Relaxed surfaces of BaPtBi (P-6m2)

Miller indices refer to the conventional cell with roughly a = 4.7 Å, c = 5.0 Å. A slab's termination, or an adsorbate's site, needn't be the most stable one. Unless it was free, the lattice is the bulk crystal's, which may come from another functional.

A (10-11) slab (5 Ba, 5 Bi and 5 Pt atoms), relaxed in r2SCAN with the first 3 atoms held:
15
Lattice="4.7297 0 0 2.3649 6.3569 0 0 0 29.3736" pbc="T T F"
Pt 4.73 2.057 14.165
Ba 2.365 4.796 14.687
Bi 2.365 1.178 15.209
Pt 2.365 1.038 8.511
Ba 4.73 3.456 8.565
Bi 2.365 6.173 8.611
Pt 2.365 4.635 10.855
Ba 2.365 1.029 11.579
Bi 4.73 3.854 12.103
Pt 4.73 5.804 17.313
Ba 4.73 2.155 17.825
Bi 2.365 4.875 18.349
Pt 2.365 3.151 20.486
Ba 4.73 5.943 20.863
Bi 4.73 2.344 21.516

A (11-22) slab (9 Ba, 9 Bi and 9 Pt atoms), relaxed in r2SCAN:
27
Lattice="6.7825 0 0 0 8.1921 0 0 0 29.3599" pbc="T T F"
Bi 0.406 6.79 7.876
Ba 3.747 8.146 8.014
Pt 6.682 1.168 8.412
Bi 4.957 2.959 9.44
Pt 5.373 5.656 9.505
Ba 1.616 3.962 9.64
Pt 3.538 1.363 11.204
Ba 0.135 0.042 11.32
Bi 3.567 6.793 11.261
Bi 1.953 2.731 13
Ba 5.305 4.08 12.977
Pt 1.925 5.462 12.961
Pt 0.279 1.345 14.68
Bi 0.279 6.789 14.68
Ba 3.67 8.169 14.68
Bi 5.388 2.731 16.36
Ba 2.036 4.08 16.383
Pt 5.416 5.462 16.399
Ba 0.423 0.042 18.04
Bi 3.774 6.793 18.099
Pt 3.803 1.363 18.156
Ba 5.725 3.962 19.72
Bi 2.384 2.959 19.92
Pt 1.968 5.656 19.855
Pt 0.659 1.168 20.948
Ba 3.594 8.146 21.346
Bi 0.153 6.79 21.484

A (0001) slab (6 Ba, 6 Bi and 6 Pt atoms), relaxed in r2SCAN:
18
Lattice="4.7297 0 0 0 8.1921 0 0 0 30.384" pbc="T T F"
Ba 0 0.182 8.499
Bi 0 5.322 9.955
Pt 2.365 6.895 10.238
Pt 0 2.698 10.545
Bi 2.365 1.435 10.68
Ba 2.365 4.235 12.748
Ba 0 7.986 12.797
Bi 2.365 1.332 15.011
Pt 2.365 6.783 15.147
Pt 0 2.687 15.237
Bi 0 5.428 15.373
Ba 0 0.139 17.636
Ba 2.365 3.89 17.587
Bi 0 5.531 19.704
Pt 2.365 6.794 19.839
Pt 0 2.799 20.146
Bi 2.365 1.226 20.429
Ba 2.365 4.278 21.885

A (10-12) slab (14 Ba, 14 Bi and 14 Pt atoms), relaxed in r2SCAN with the first 16 atoms held:
42
Lattice="9.4594 0 0 0 9.5259 0 0 0 30.4322" pbc="T T F"
Pt 0 6.07 12.777
Pt 4.73 6.07 12.777
Bi 2.365 4.895 13.474
Bi 7.095 4.895 13.474
Ba 2.365 8.484 14.171
Ba 7.095 8.484 14.171
Pt 2.365 2.547 14.868
Pt 7.095 2.547 14.868
Bi 0 1.373 15.565
Bi 4.73 1.373 15.565
Ba 0 4.962 16.261
Ba 4.73 4.962 16.261
Pt 0 8.551 16.958
Pt 4.73 8.551 16.958
Bi 2.365 7.376 17.655
Bi 7.095 7.376 17.655
Ba -0.001 0.291 8.21
Bi 2.515 2.391 9.035
Bi 6.944 2.392 9.036
Pt 0 3.383 8.978
Pt 4.729 3.777 9.487
Ba 7.091 5.925 10.15
Ba 2.367 5.923 10.15
Pt 2.335 0.119 10.517
Pt 7.123 0.118 10.515
Bi 4.729 8.435 11.245
Bi 0 8.447 11.404
Ba -0.001 2.466 12.052
Ba 4.729 2.399 12.167
Ba 2.366 1.468 18.338
Ba 7.094 1.469 18.322
Pt 7.095 5.083 19.031
Pt 2.365 5.06 19.275
Bi 4.82 3.857 19.847
Bi 9.37 3.856 19.845
Ba 4.792 7.505 20.294
Ba 9.397 7.502 20.297
Pt 0.137 1.388 21.105
Pt 4.592 1.388 21.105
Bi 2.364 9.524 21.801
Bi 7.094 0.845 21.952
Ba 2.364 3.424 22.303

A (0001) slab (9 Ba, 9 Bi and 9 Pt atoms), relaxed in r2SCAN with the first 12 atoms held:
27
Lattice="8.1921 0 0 4.096 7.0946 0 0 0 30.384" pbc="T T F"
Ba 0 0 12.761
Ba 4.096 2.365 12.761
Ba 8.192 4.73 12.761
Pt 2.731 0 15.192
Bi 5.461 0 15.192
Bi 1.365 2.365 15.192
Pt 6.827 2.365 15.192
Pt 2.731 4.73 15.192
Bi 5.461 4.73 15.192
Ba 0 0 17.623
Ba 4.096 2.365 17.623
Ba 8.192 4.73 17.623
Ba 0 0 8.341
Ba 4.096 2.365 8.341
Bi 9.399 2.64 10.209
Bi 5.779 4.73 10.209
Bi 9.399 6.819 10.209
Pt 2.568 0.282 10.256
Pt 6.664 2.083 10.256
Pt 3.056 4.73 10.256
Pt 6.927 2.538 19.985
Pt 10.723 4.73 19.985
Pt 6.927 6.922 19.985
Bi 5.549 0.152 20.108
Bi 1.453 2.213 20.108
Bi 5.286 4.73 20.108
Ba 8.192 4.73 22.026
